Relaxed structures from a DFT study of Hf(MeCp)2Me(OMe) adsorbed on bare Cu(111)

They can include metastable forms and reference structures, such as a clean host or a free molecule. Learned potentials proposed many of the starting structures, and made any amorphous part.

A slab (C14Cu108H20HfO), relaxed in r2SCAN+rVV10 with the first 54 atoms held:
144
Lattice="13.0813 0 0 -6.5407 11.3288 0 0 0 30" pbc="T T F"
Cu 2.907 0 5
Cu 7.267 0 5
Cu 11.628 0 5
Cu 0.727 1.259 5
Cu 5.087 1.259 5
Cu 9.448 1.259 5
Cu -1.454 2.518 5
Cu 2.907 2.518 5
Cu 7.267 2.518 5
Cu 0.727 3.776 5
Cu 5.087 3.776 5
Cu 9.448 3.776 5
Cu -1.454 5.035 5
Cu 2.907 5.035 5
Cu 7.267 5.035 5
Cu -3.634 6.294 5
Cu 0.727 6.294 5
Cu 5.087 6.294 5
Cu -1.454 7.553 5
Cu 2.907 7.553 5
Cu 7.267 7.553 5
Cu -3.634 8.811 5
Cu 0.727 8.811 5
Cu 5.087 8.811 5
Cu -5.814 10.07 5
Cu -1.454 10.07 5
Cu 2.907 10.07 5
Cu 1.454 0 7.056
Cu 5.814 0 7.056
Cu 10.174 0 7.056
Cu -0.727 1.259 7.056
Cu 3.634 1.259 7.056
Cu 7.994 1.259 7.056
Cu 1.454 2.518 7.056
Cu 5.814 2.518 7.056
Cu 10.174 2.518 7.056
Cu -0.727 3.776 7.056
Cu 3.634 3.776 7.056
Cu 7.994 3.776 7.056
Cu -2.907 5.035 7.056
Cu 1.454 5.035 7.056
Cu 5.814 5.035 7.056
Cu -0.727 6.294 7.056
Cu 3.634 6.294 7.056
Cu 7.994 6.294 7.056
Cu -2.907 7.553 7.056
Cu 1.454 7.553 7.056
Cu 5.814 7.553 7.056
Cu -5.087 8.811 7.056
Cu -0.727 8.811 7.056
Cu 3.634 8.811 7.056
Cu -2.907 10.07 7.056
Cu 1.454 10.07 7.056
Cu 5.814 10.07 7.056
Cu 2.172 1.248 9.1
Cu 6.54 1.238 9.115
Cu 10.897 1.244 9.097
Cu -0.008 2.505 9.1
Cu 4.351 2.51 9.092
Cu 8.715 2.505 9.098
Cu 2.171 3.766 9.1
Cu 6.53 3.766 9.095
Cu 10.893 3.761 9.1
Cu -0.01 5.02 9.099
Cu 4.35 5.026 9.099
Cu 8.711 5.019 9.098
Cu -2.191 6.276 9.098
Cu 2.171 6.281 9.099
Cu 6.532 6.28 9.1
Cu -0.011 7.535 9.092
Cu 4.355 7.54 9.1
Cu 8.712 7.536 9.097
Cu -2.188 8.794 9.095
Cu 2.175 8.798 9.096
Cu 6.534 8.798 9.1
Cu -4.369 10.057 9.098
Cu -0.002 10.067 9.118
Cu 4.357 10.059 9.096
Cu -2.189 11.315 9.096
Cu 2.165 11.316 9.118
Cu 6.537 11.316 9.099
Cu 0.714 1.24 11.14
Cu 5.057 1.25 11.111
Cu 9.455 1.255 11.127
Cu 2.89 2.503 11.139
Cu 7.26 2.522 11.123
Cu 11.622 2.501 11.144
Cu 0.714 3.757 11.141
Cu 5.074 3.761 11.136
Cu 9.439 3.763 11.143
Cu -1.465 5.014 11.141
Cu 2.895 5.016 11.142
Cu 7.255 5.021 11.144
Cu 0.714 6.266 11.14
Cu 5.076 6.274 11.142
Cu 9.433 6.271 11.134
Cu -1.467 7.526 11.133
Cu 2.9 7.526 11.137
Cu 7.255 7.532 11.14
Cu -3.657 8.789 11.13
Cu 0.717 8.766 11.113
Cu 5.081 8.789 11.144
Cu -1.485 10.045 11.123
Cu 2.915 10.037 11.123
Cu 7.255 10.05 11.141
Cu -3.652 11.309 11.139
Cu 5.081 11.309 11.138
Cu 0.726 11.314 11.208
H 6.562 0.14 13.036
H 1.34 10.248 13.381
H -1.881 7.847 13.512
C 0.864 11.181 13.701
H 8.135 0.661 13.769
H 5.143 1.885 13.764
H -3.49 11.248 13.819
H 0.543 7.88 13.981
H -3.333 8.498 14.286
H 2.258 7.769 14.356
C -2.257 8.336 14.426
H 2.134 1.205 14.602
O -1.596 9.539 14.641
C 2.833 0.384 14.787
C 5.116 1.602 14.81
C 1.26 7.707 14.794
H 1.107 6.682 15.14
H -2.11 7.635 15.259
C 4.078 0.885 15.436
H -4.211 10.969 15.407
H 2.755 10.124 15.53
H 7.013 2.479 15.596
Hf -0.385 10.731 15.558
C 6.104 1.926 15.781
C 1.101 8.69 15.909
C 1.906 9.836 16.132
C 4.452 0.717 16.796
C 0.107 8.682 16.918
C 5.681 1.399 17.013
H -0.675 7.944 17.023
C 1.417 10.526 17.264
H 3.864 0.208 17.547
H 8.372 0.1 17.684
C 0.293 9.812 17.749
H 6.206 1.472 17.953
H -0.303 10.07 18.612

A slab (C14Cu108H20HfO), relaxed in r2SCAN+rVV10 with the first 54 atoms held:
144
Lattice="13.0813 0 0 -6.5407 11.3288 0 0 0 30" pbc="T T F"
Cu 2.907 0 5
Cu 7.267 0 5
Cu 11.628 0 5
Cu 0.727 1.259 5
Cu 5.087 1.259 5
Cu 9.448 1.259 5
Cu -1.454 2.518 5
Cu 2.907 2.518 5
Cu 7.267 2.518 5
Cu 0.727 3.776 5
Cu 5.087 3.776 5
Cu 9.448 3.776 5
Cu -1.454 5.035 5
Cu 2.907 5.035 5
Cu 7.267 5.035 5
Cu -3.634 6.294 5
Cu 0.727 6.294 5
Cu 5.087 6.294 5
Cu -1.454 7.553 5
Cu 2.907 7.553 5
Cu 7.267 7.553 5
Cu -3.634 8.811 5
Cu 0.727 8.811 5
Cu 5.087 8.811 5
Cu -5.814 10.07 5
Cu -1.454 10.07 5
Cu 2.907 10.07 5
Cu 1.454 0 7.056
Cu 5.814 0 7.056
Cu 10.174 0 7.056
Cu -0.727 1.259 7.056
Cu 3.634 1.259 7.056
Cu 7.994 1.259 7.056
Cu 1.454 2.518 7.056
Cu 5.814 2.518 7.056
Cu 10.174 2.518 7.056
Cu -0.727 3.776 7.056
Cu 3.634 3.776 7.056
Cu 7.994 3.776 7.056
Cu -2.907 5.035 7.056
Cu 1.454 5.035 7.056
Cu 5.814 5.035 7.056
Cu -0.727 6.294 7.056
Cu 3.634 6.294 7.056
Cu 7.994 6.294 7.056
Cu -2.907 7.553 7.056
Cu 1.454 7.553 7.056
Cu 5.814 7.553 7.056
Cu -5.087 8.811 7.056
Cu -0.727 8.811 7.056
Cu 3.634 8.811 7.056
Cu -2.907 10.07 7.056
Cu 1.454 10.07 7.056
Cu 5.814 10.07 7.056
Cu 2.174 1.246 9.099
Cu 6.534 1.244 9.1
Cu 10.892 1.239 9.092
Cu -0.002 2.511 9.115
Cu 4.357 2.505 9.097
Cu 8.712 2.501 9.098
Cu 2.165 3.762 9.118
Cu 6.536 3.762 9.098
Cu 10.893 3.764 9.098
Cu -0.002 5.011 9.117
Cu 4.358 5.021 9.095
Cu 8.713 5.023 9.098
Cu -2.187 6.284 9.097
Cu 2.175 6.281 9.095
Cu 6.533 6.282 9.098
Cu -0.01 7.542 9.094
Cu 4.354 7.538 9.101
Cu 8.712 7.543 9.098
Cu -2.19 8.802 9.1
Cu 2.172 8.797 9.1
Cu 6.531 8.799 9.1
Cu -4.37 10.057 9.1
Cu -0.008 10.057 9.1
Cu 4.35 10.052 9.099
Cu -2.187 11.316 9.1
Cu 2.172 11.312 9.099
Cu 6.529 11.313 9.095
Cu 0.719 1.215 11.121
Cu 5.082 1.235 11.143
Cu 9.429 1.233 11.139
Cu 2.916 2.485 11.127
Cu 7.255 2.496 11.14
Cu 11.593 2.487 11.111
Cu 5.081 3.756 11.138
Cu 9.427 3.754 11.133
Cu -1.482 5.024 11.125
Cu 2.915 5.029 11.125
Cu 7.251 5.016 11.134
Cu 0.72 6.294 11.116
Cu 5.08 6.277 11.144
Cu 9.43 6.283 11.132
Cu -1.465 7.537 11.138
Cu 2.899 7.538 11.142
Cu 7.254 7.534 11.139
Cu -3.646 8.793 11.141
Cu 0.716 8.797 11.141
Cu 5.075 8.791 11.143
Cu 2.895 10.049 11.143
Cu 7.255 10.045 11.143
Cu -1.464 10.05 11.14
Cu -3.641 11.302 11.141
Cu 0.716 11.307 11.142
Cu 5.073 11.303 11.134
Cu 0.725 3.749 11.206
H 0.499 4.37 13.052
H 0.107 2.609 13.361
H 9.394 4.179 13.594
C 0.666 3.486 13.705
H 1.731 3.263 13.782
H 1.302 6.446 13.838
H -1.413 7.309 13.827
H 11.528 1.04 13.949
H 9.421 5.881 14.081
H 10.115 2.015 14.355
C 9.705 4.868 14.396
O -2.007 4.78 14.616
H -0.818 8.715 14.706
C 10.875 1.349 14.77
C -1.171 7.687 14.826
C 1.02 6.311 14.876
H 10.364 0.45 15.126
H 9.135 4.612 15.299
H -2.094 7.711 15.407
H 0.638 1.276 15.504
C -0.133 6.844 15.484
Hf -0.391 4.303 15.555
H 2.703 5.084 15.681
C 11.649 1.997 15.869
C 1.768 5.596 15.853
C -0.041 1.86 16.108
C -0.126 6.411 16.837
C 11.138 2.846 16.88
H 10.11 3.166 16.968
C 1.072 5.68 17.07
C 0.301 2.611 17.255
H -0.877 6.655 17.575
H 1.288 2.697 17.684
C -0.88 3.231 17.732
H 1.373 5.243 18.009
H -0.96 3.871 18.597

A slab (C14Cu108H20HfO), relaxed in r2SCAN+rVV10 with the first 54 atoms held:
144
Lattice="13.0813 0 0 -6.5407 11.3288 0 0 0 30" pbc="T T F"
Cu 2.907 0 5
Cu 7.267 0 5
Cu 11.628 0 5
Cu 0.727 1.259 5
Cu 5.087 1.259 5
Cu 9.448 1.259 5
Cu -1.454 2.518 5
Cu 2.907 2.518 5
Cu 7.267 2.518 5
Cu 0.727 3.776 5
Cu 5.087 3.776 5
Cu 9.448 3.776 5
Cu -1.454 5.035 5
Cu 2.907 5.035 5
Cu 7.267 5.035 5
Cu -3.634 6.294 5
Cu 0.727 6.294 5
Cu 5.087 6.294 5
Cu -1.454 7.553 5
Cu 2.907 7.553 5
Cu 7.267 7.553 5
Cu -3.634 8.811 5
Cu 0.727 8.811 5
Cu 5.087 8.811 5
Cu -5.814 10.07 5
Cu -1.454 10.07 5
Cu 2.907 10.07 5
Cu 1.454 0 7.056
Cu 5.814 0 7.056
Cu 10.174 0 7.056
Cu -0.727 1.259 7.056
Cu 3.634 1.259 7.056
Cu 7.994 1.259 7.056
Cu 1.454 2.518 7.056
Cu 5.814 2.518 7.056
Cu 10.174 2.518 7.056
Cu -0.727 3.776 7.056
Cu 3.634 3.776 7.056
Cu 7.994 3.776 7.056
Cu -2.907 5.035 7.056
Cu 1.454 5.035 7.056
Cu 5.814 5.035 7.056
Cu -0.727 6.294 7.056
Cu 3.634 6.294 7.056
Cu 7.994 6.294 7.056
Cu -2.907 7.553 7.056
Cu 1.454 7.553 7.056
Cu 5.814 7.553 7.056
Cu -5.087 8.811 7.056
Cu -0.727 8.811 7.056
Cu 3.634 8.811 7.056
Cu -2.907 10.07 7.056
Cu 1.454 10.07 7.056
Cu 5.814 10.07 7.056
Cu 2.172 1.249 9.098
Cu 6.533 1.244 9.1
Cu 10.889 1.243 9.096
Cu -0.009 2.503 9.098
Cu 4.353 2.505 9.101
Cu 8.712 2.498 9.096
Cu 2.176 3.765 9.095
Cu 6.532 3.76 9.099
Cu 10.897 3.769 9.117
Cu -0.018 5.02 9.115
Cu 4.357 5.021 9.1
Cu 8.711 5.019 9.095
Cu -2.182 6.271 9.118
Cu 2.178 6.28 9.093
Cu 6.533 6.281 9.1
Cu -0.007 7.541 9.097
Cu 4.354 7.539 9.1
Cu 8.711 7.544 9.092
Cu -2.19 8.801 9.098
Cu 2.174 8.797 9.101
Cu 6.531 8.8 9.099
Cu -4.371 10.061 9.098
Cu -0.006 10.057 9.098
Cu 4.352 10.057 9.1
Cu -2.189 11.317 9.097
Cu 2.171 11.312 9.099
Cu 6.53 11.316 9.099
Cu 0.718 1.233 11.141
Cu 5.077 1.24 11.14
Cu 9.433 1.234 11.14
Cu 2.9 2.496 11.143
Cu 7.251 2.494 11.144
Cu 11.619 2.474 11.126
Cu 0.733 3.743 11.124
Cu 9.414 3.745 11.121
Cu 5.076 3.756 11.142
Cu 2.9 5.015 11.137
Cu 7.247 5.013 11.138
Cu 0.733 6.285 11.115
Cu 5.074 6.274 11.142
Cu 9.412 6.284 11.11
Cu 2.901 7.535 11.142
Cu 7.247 7.537 11.139
Cu -1.461 7.552 11.128
Cu -3.652 8.796 11.131
Cu 0.718 8.797 11.142
Cu 5.074 8.792 11.141
Cu -1.461 10.061 11.133
Cu 2.895 10.05 11.142
Cu 7.252 10.052 11.139
Cu -3.646 11.313 11.133
Cu 0.716 11.31 11.143
Cu 5.074 11.303 11.142
Cu -1.466 5.004 11.205
H -1 5.497 13.052
H -2.721 4.948 13.346
H -3.517 8.869 13.577
C -1.686 4.918 13.707
H -1.342 3.887 13.802
H 1.155 6.09 13.812
H 8.579 6.452 13.803
H 0.425 8.817 13.896
H -2.109 9.853 14.017
C -2.759 9.037 14.36
O -2.023 7.88 14.588
H 7.258 5.69 14.672
C 8.078 6.403 14.779
H 1.894 9.082 14.832
C 0.891 6.209 14.857
C 0.842 8.795 14.907
H 7.65 7.388 14.967
H -3.283 9.367 15.266
H 9.42 3.859 15.413
Hf -1.559 6.267 15.542
C 0.707 7.44 15.515
H 0.324 9.552 15.499
H 0.789 4.098 15.577
C 0.705 5.153 15.792
C 9.01 5.997 15.873
C 9.594 4.716 16.047
C -3.58 6.819 16.916
C 0.351 7.143 16.858
C 0.395 5.732 17.034
H -3.824 7.863 17.054
C -2.652 4.748 17.187
H -2.08 3.919 17.576
H 0.145 7.875 17.627
C -2.705 6.057 17.725
H 0.194 5.202 17.952
H -2.185 6.408 18.603

A slab (C14Cu108H20HfO), relaxed in r2SCAN+rVV10 with the first 54 atoms held:
144
Lattice="13.0813 0 0 -6.5407 11.3288 0 0 0 30" pbc="T T F"
Cu 2.907 0 5
Cu 7.267 0 5
Cu 11.628 0 5
Cu 0.727 1.259 5
Cu 5.087 1.259 5
Cu 9.448 1.259 5
Cu -1.454 2.518 5
Cu 2.907 2.518 5
Cu 7.267 2.518 5
Cu 0.727 3.776 5
Cu 5.087 3.776 5
Cu 9.448 3.776 5
Cu -1.454 5.035 5
Cu 2.907 5.035 5
Cu 7.267 5.035 5
Cu -3.634 6.294 5
Cu 0.727 6.294 5
Cu 5.087 6.294 5
Cu -1.454 7.553 5
Cu 2.907 7.553 5
Cu 7.267 7.553 5
Cu -3.634 8.811 5
Cu 0.727 8.811 5
Cu 5.087 8.811 5
Cu -5.814 10.07 5
Cu -1.454 10.07 5
Cu 2.907 10.07 5
Cu 1.454 0 7.056
Cu 5.814 0 7.056
Cu 10.174 0 7.056
Cu -0.727 1.259 7.056
Cu 3.634 1.259 7.056
Cu 7.994 1.259 7.056
Cu 1.454 2.518 7.056
Cu 5.814 2.518 7.056
Cu 10.174 2.518 7.056
Cu -0.727 3.776 7.056
Cu 3.634 3.776 7.056
Cu 7.994 3.776 7.056
Cu -2.907 5.035 7.056
Cu 1.454 5.035 7.056
Cu 5.814 5.035 7.056
Cu -0.727 6.294 7.056
Cu 3.634 6.294 7.056
Cu 7.994 6.294 7.056
Cu -2.907 7.553 7.056
Cu 1.454 7.553 7.056
Cu 5.814 7.553 7.056
Cu -5.087 8.811 7.056
Cu -0.727 8.811 7.056
Cu 3.634 8.811 7.056
Cu -2.907 10.07 7.056
Cu 1.454 10.07 7.056
Cu 5.814 10.07 7.056
Cu 2.173 1.247 9.1
Cu 6.533 1.241 9.096
Cu 10.892 1.244 9.095
Cu -0.004 2.506 9.094
Cu 4.354 2.503 9.099
Cu 8.717 2.513 9.121
Cu 2.178 3.764 9.1
Cu 6.533 3.761 9.098
Cu 10.882 3.764 9.117
Cu -0.003 5.021 9.095
Cu 4.355 5.023 9.1
Cu 8.717 5.013 9.116
Cu -2.186 6.283 9.097
Cu 2.177 6.281 9.098
Cu 6.533 6.284 9.096
Cu -0.006 7.54 9.099
Cu 4.354 7.54 9.101
Cu 8.709 7.545 9.092
Cu -2.189 8.8 9.099
Cu 2.174 8.798 9.098
Cu 6.53 8.804 9.099
Cu -4.37 10.06 9.099
Cu -0.009 10.055 9.098
Cu 4.351 10.057 9.1
Cu -2.189 11.317 9.099
Cu 2.169 11.313 9.095
Cu 6.533 11.318 9.1
Cu 0.721 1.237 11.141
Cu 5.072 1.237 11.143
Cu 9.438 1.218 11.126
Cu 2.897 2.498 11.14
Cu 7.237 2.487 11.128
Cu 11.633 2.484 11.115
Cu 0.72 3.757 11.137
Cu 5.069 3.756 11.141
Cu -1.446 5.029 11.12
Cu 2.898 5.017 11.14
Cu 7.234 5.024 11.121
Cu 0.727 6.278 11.133
Cu 5.072 6.278 11.144
Cu 9.439 6.302 11.109
Cu -1.461 7.543 11.136
Cu 2.896 7.534 11.14
Cu 7.251 7.539 11.134
Cu -3.647 8.803 11.138
Cu 0.72 8.796 11.135
Cu 5.075 8.793 11.142
Cu 2.895 10.046 11.143
Cu -1.464 10.055 11.139
Cu 7.255 10.052 11.141
Cu -3.645 11.31 11.141
Cu 0.714 11.306 11.14
Cu 5.078 11.305 11.14
Cu 9.43 3.754 11.213
H 10.171 3.762 13.046
H 8.689 4.782 13.378
H -1.48 7.596 13.507
C 9.292 3.927 13.705
H 11.728 2.161 13.848
H 8.685 3.023 13.776
H 0.477 4.384 13.783
H -3.886 7.343 14.008
H 7.479 7.002 14.204
H 0.038 7.097 14.274
C -1.047 7.155 14.422
H 1.56 3.248 14.585
O -1.588 5.897 14.656
C 8.379 7.309 14.74
C 0.768 3.982 14.759
C -1.342 2.486 14.881
H 8.225 8.33 15.093
H -1.255 7.846 15.249
H 1.187 4.802 15.343
C -0.392 3.354 15.454
H 7.248 4.711 15.519
Hf 10.442 4.565 15.572
H 9.987 1.408 15.746
C 10.82 2.081 15.889
C 8.674 6.378 15.872
C 8.041 5.133 16.119
C -0.757 3.528 16.816
C -3.432 6.552 16.883
H -2.763 7.396 16.971
C 11.197 2.706 17.089
C 8.617 4.547 17.268
H -0.225 4.139 17.532
H 8.336 3.602 17.706
C 9.624 5.426 17.739
H 10.704 2.607 18.043
H -2.836 5.276 18.609

A slab (C14Cu108H20HfO), relaxed in rev-vdW-DF2 with the first 54 atoms held:
144
Lattice="13.2553 0 0 -6.6277 11.4794 0 0 0 30.399" pbc="T T F"
Cu 2.946 0 5.066
Cu 7.364 0 5.066
Cu 11.783 0 5.066
Cu 0.737 1.276 5.066
Cu 5.155 1.276 5.066
Cu 9.574 1.276 5.066
Cu -1.473 2.551 5.066
Cu 2.946 2.551 5.066
Cu 7.364 2.551 5.066
Cu 0.737 3.826 5.066
Cu 5.155 3.826 5.066
Cu 9.574 3.826 5.066
Cu -1.473 5.102 5.066
Cu 2.946 5.102 5.066
Cu 7.364 5.102 5.066
Cu -3.682 6.378 5.066
Cu 0.737 6.378 5.066
Cu 5.155 6.378 5.066
Cu -1.473 7.654 5.066
Cu 2.946 7.654 5.066
Cu 7.364 7.654 5.066
Cu -3.682 8.928 5.066
Cu 0.737 8.928 5.066
Cu 5.155 8.928 5.066
Cu -5.891 10.204 5.066
Cu -1.473 10.204 5.066
Cu 2.946 10.204 5.066
Cu 1.473 0 7.15
Cu 5.891 0 7.15
Cu 10.309 0 7.15
Cu -0.737 1.276 7.15
Cu 3.682 1.276 7.15
Cu 8.1 1.276 7.15
Cu 1.473 2.551 7.15
Cu 5.891 2.551 7.15
Cu 10.309 2.551 7.15
Cu -0.737 3.826 7.15
Cu 3.682 3.826 7.15
Cu 8.1 3.826 7.15
Cu -2.946 5.102 7.15
Cu 1.473 5.102 7.15
Cu 5.891 5.102 7.15
Cu -0.737 6.378 7.15
Cu 3.682 6.378 7.15
Cu 8.1 6.378 7.15
Cu -2.946 7.654 7.15
Cu 1.473 7.654 7.15
Cu 5.891 7.654 7.15
Cu -5.155 8.928 7.15
Cu -0.737 8.928 7.15
Cu 3.682 8.928 7.15
Cu -2.946 10.204 7.15
Cu 1.473 10.204 7.15
Cu 5.891 10.204 7.15
Cu 2.199 1.26 9.219
Cu 6.617 1.257 9.219
Cu 11.031 1.256 9.216
Cu -0.011 2.533 9.218
Cu 4.408 2.533 9.22
Cu 8.825 2.528 9.215
Cu 2.202 3.81 9.215
Cu 6.617 3.806 9.219
Cu 11.04 3.815 9.236
Cu -0.02 5.082 9.234
Cu 4.411 5.084 9.22
Cu 8.825 5.081 9.213
Cu -2.214 6.35 9.234
Cu 2.204 6.359 9.213
Cu 6.616 6.36 9.218
Cu -0.01 7.637 9.214
Cu 4.409 7.635 9.22
Cu 8.824 7.64 9.21
Cu -2.222 8.914 9.214
Cu 2.2 8.91 9.22
Cu 6.615 8.913 9.218
Cu -4.432 10.191 9.217
Cu -0.011 10.187 9.218
Cu 4.407 10.187 9.22
Cu -2.22 11.463 9.218
Cu 2.197 11.459 9.219
Cu 6.615 11.463 9.218
Cu 0.723 1.243 11.291
Cu 5.139 1.248 11.29
Cu 9.554 1.245 11.291
Cu 2.934 2.522 11.293
Cu 7.344 2.521 11.294
Cu 11.77 2.503 11.276
Cu 0.737 3.788 11.275
Cu 5.139 3.799 11.291
Cu 9.538 3.79 11.27
Cu 2.932 5.075 11.289
Cu 7.341 5.074 11.287
Cu 0.736 6.362 11.264
Cu 5.137 6.35 11.291
Cu 9.535 6.36 11.259
Cu -1.487 7.646 11.27
Cu 2.933 7.628 11.292
Cu 7.339 7.629 11.286
Cu -3.703 8.905 11.28
Cu 0.722 8.906 11.289
Cu 5.136 8.902 11.29
Cu -1.489 10.184 11.288
Cu 2.928 10.177 11.292
Cu 7.345 10.179 11.287
Cu 5.137 11.448 11.292
Cu -3.698 11.454 11.288
Cu 0.72 11.453 11.292
Cu -1.487 5.067 11.351
H -1.194 5.697 13.262
H -2.721 4.739 13.601
H -3.994 8.606 13.785
C -1.69 4.951 13.928
H -1.1 4.023 13.973
H 0.904 6.531 14.035
H 8.468 5.535 14.127
H -0.254 9.11 14.173
H -3.015 9.754 14.742
C -3.499 8.761 14.766
O -2.563 7.754 14.998
C 8.053 5.581 15.149
C 0.648 6.59 15.094
H 1.155 9.613 15.128
H 7.277 4.801 15.207
C 0.162 9.139 15.193
H 7.559 6.556 15.259
H -4.288 8.77 15.542
H 9.974 3.386 15.667
H 0.941 4.475 15.786
Hf -1.763 6.212 15.845
C 0.269 7.768 15.779
H -0.483 9.788 15.802
C 0.677 5.504 16.021
C 9.1 5.376 16.201
C 9.964 4.251 16.328
C 0.008 7.396 17.13
C 0.305 6.008 17.284
C 9.414 6.26 17.266
H 8.942 7.225 17.442
C -2.462 4.437 17.463
H -1.707 3.742 17.821
H -0.301 8.078 17.922
C -2.795 5.694 18.041
H 0.23 5.439 18.206
H -2.348 6.131 18.93

A slab (C14Cu108H20HfO), relaxed in vdW-DF2 with the first 54 atoms held:
144
Lattice="13.7917 0 0 -6.8958 11.9439 0 0 0 31.629" pbc="T T F"
Cu 3.065 0 5.271
Cu 7.662 0 5.271
Cu 12.259 0 5.271
Cu 0.766 1.327 5.271
Cu 5.363 1.327 5.271
Cu 9.961 1.327 5.271
Cu -1.533 2.655 5.271
Cu 3.065 2.655 5.271
Cu 7.662 2.655 5.271
Cu 0.767 3.981 5.271
Cu 5.363 3.981 5.271
Cu 9.961 3.981 5.271
Cu -1.533 5.308 5.271
Cu 3.065 5.308 5.271
Cu 7.662 5.308 5.271
Cu -3.831 6.636 5.271
Cu 0.766 6.636 5.271
Cu 5.363 6.636 5.271
Cu -1.533 7.963 5.271
Cu 3.065 7.963 5.271
Cu 7.662 7.963 5.271
Cu -3.831 9.289 5.271
Cu 0.767 9.289 5.271
Cu 5.363 9.289 5.271
Cu -6.13 10.617 5.271
Cu -1.533 10.617 5.271
Cu 3.065 10.617 5.271
Cu 1.533 0 7.439
Cu 6.13 0 7.439
Cu 10.726 0 7.439
Cu -0.766 1.327 7.439
Cu 3.831 1.327 7.439
Cu 8.428 1.327 7.439
Cu 1.533 2.655 7.439
Cu 6.13 2.655 7.439
Cu 10.726 2.655 7.439
Cu -0.766 3.981 7.439
Cu 3.831 3.981 7.439
Cu 8.428 3.981 7.439
Cu -3.065 5.308 7.439
Cu 1.533 5.308 7.439
Cu 6.13 5.308 7.439
Cu -0.767 6.636 7.439
Cu 3.831 6.636 7.439
Cu 8.428 6.636 7.439
Cu -3.065 7.963 7.439
Cu 1.533 7.963 7.439
Cu 6.13 7.963 7.439
Cu -5.363 9.289 7.439
Cu -0.767 9.289 7.439
Cu 3.831 9.289 7.439
Cu -3.065 10.617 7.439
Cu 1.533 10.617 7.439
Cu 6.13 10.617 7.439
Cu 2.281 1.303 9.588
Cu 6.879 1.299 9.59
Cu 11.474 1.297 9.587
Cu -0.017 2.626 9.588
Cu 4.581 2.627 9.591
Cu 9.176 2.622 9.588
Cu 2.285 3.955 9.587
Cu 6.879 3.953 9.591
Cu 11.476 3.954 9.596
Cu -0.02 5.279 9.592
Cu 4.583 5.281 9.591
Cu 9.176 5.278 9.587
Cu -2.315 6.604 9.596
Cu 2.287 6.608 9.585
Cu 6.878 6.608 9.59
Cu -0.016 7.937 9.586
Cu 4.583 7.935 9.591
Cu 9.174 7.937 9.582
Cu -2.317 9.264 9.585
Cu 2.283 9.261 9.591
Cu 6.878 9.262 9.59
Cu -4.617 10.593 9.586
Cu -0.015 10.59 9.587
Cu 4.58 10.588 9.591
Cu -2.316 11.919 9.586
Cu 2.281 11.914 9.59
Cu 6.878 11.917 9.59
Cu 12.236 2.6 11.741
Cu 0.75 3.934 11.741
Cu 9.924 3.934 11.739
Cu 0.75 6.598 11.731
Cu 9.92 6.602 11.727
Cu -1.556 7.931 11.738
Cu -3.863 9.25 11.735
Cu -1.555 10.583 11.738
Cu -3.857 11.906 11.742
Cu 0.742 1.284 11.752
Cu 5.338 1.286 11.752
Cu 9.934 1.283 11.752
Cu 3.042 2.612 11.752
Cu 7.634 2.611 11.754
Cu 5.338 3.94 11.753
Cu -1.554 5.262 11.754
Cu 3.041 5.267 11.751
Cu 7.633 5.267 11.755
Cu 5.338 6.594 11.755
Cu 3.042 7.922 11.752
Cu 7.632 7.923 11.755
Cu 5.338 9.248 11.754
Cu 0.741 9.25 11.751
Cu 3.039 10.574 11.754
Cu 7.635 10.576 11.751
Cu 0.742 11.902 11.753
Cu 5.337 11.899 11.753
H -1.461 5.482 14.054
H 10.63 5.248 14.523
H -3.661 9.379 14.464
H 0.859 6.411 14.631
H 0.391 9.194 14.737
C -2.127 5.196 14.882
H -2.241 10.331 14.945
H -1.909 4.153 15.136
H 8.599 6.453 15.193
C -2.927 9.538 15.264
O -2.211 8.339 15.514
C 0.697 6.545 15.691
C 0.822 9.154 15.741
H 1.887 9.396 15.651
H 8.359 8.023 15.968
C 8.409 6.948 16.151
H -3.461 9.875 16.162
H 0.351 9.936 16.341
H 0.545 4.438 16.436
C 0.636 7.793 16.363
H 7.421 6.623 16.492
Hf -1.768 6.736 16.565
C 0.532 5.495 16.651
H 9.756 4.417 16.897
C 9.467 6.612 17.176
C 10.016 5.32 17.428
C 0.374 7.515 17.74
C 0.352 6.094 17.919
C -3.712 7.51 18.097
H -3.907 8.57 18.163
C -2.838 5.418 18.493
H 0.288 8.255 18.522
H -2.275 4.602 18.918
H 0.21 5.577 18.854
C -2.792 6.782 18.906
H -2.192 7.187 19.705
